Relaxed point defects in Y4ScN5 (I4/m)

Each is one defect in a periodic cell, named by the atoms that it adds and removes. Nearby atoms may have rearranged, and its site needn't be the most stable one. Unless it was free, the lattice is the bulk crystal's, which may come from another functional.

One interstitial He atom (HeN25Sc5Y20), relaxed in r2SCAN with the lattice free:
51
Lattice="-0.0011 7.6357 -4.8492 3.8181 3.8176 7.2744 0.0011 -15.2719 -14.5486" pbc="T T T"
He 0.002 -3.817 -15.732
N 0.746 -9.866 -14.518
Y 1.596 -4.622 -14.51
N 1.687 -12.201 -12.141
Y 0.802 -9.864 -12.149
Y 2.289 -6.86 -12.109
N 1.599 -4.56 -12.115
Y 0.764 -2.273 -12.13
N 0.014 -7.646 -12.032
Sc 0.02 0.021 -9.758
Y 3.05 -9.175 -9.684
Sc 0.027 -7.655 -9.73
N 2.233 -6.885 -9.678
Y 1.538 -4.601 -9.696
N 0.749 -2.23 -9.682
Y 3.018 -1.585 -9.729
N 0.755 -9.769 -9.634
N 3.811 -3.809 -9.621
Y 2.276 -6.857 -7.261
N 1.587 -4.56 -7.261
Sc 3.798 -3.79 -7.313
Y 0.78 -2.278 -7.27
N 3.09 -9.233 -7.238
N 3.071 -1.685 -7.212
N 0.014 0.013 -7.174
Y 2.227 0.806 -7.233
N 1.578 3.069 -7.248
N 2.142 -6.882 -4.871
Y 1.542 -4.591 -4.848
N 0.747 -2.231 -4.824
Y 3.047 -1.549 -4.846
N 2.238 0.746 -4.839
Y 1.541 3.056 -4.828
N 3.811 3.822 -4.757
N 0.744 5.408 -4.824
Y 0.795 -2.28 -2.419
N 3.078 -1.579 -2.403
Y 2.278 0.776 -2.421
N 1.58 3.08 -2.406
Y 0.775 5.366 -2.413
N 3.071 6.058 -2.401
Y 3.051 -1.539 0.002
Sc 0.015 -0.001 -0.039
N 2.228 0.735 0.015
Y 1.553 3.049 0.008
Y 3.042 6.109 -0.001
N 2.239 8.389 0.026
Y 2.284 0.777 2.424
Sc 3.795 3.799 2.372
N 3.067 6.061 2.445
N 3.817 3.812 4.96
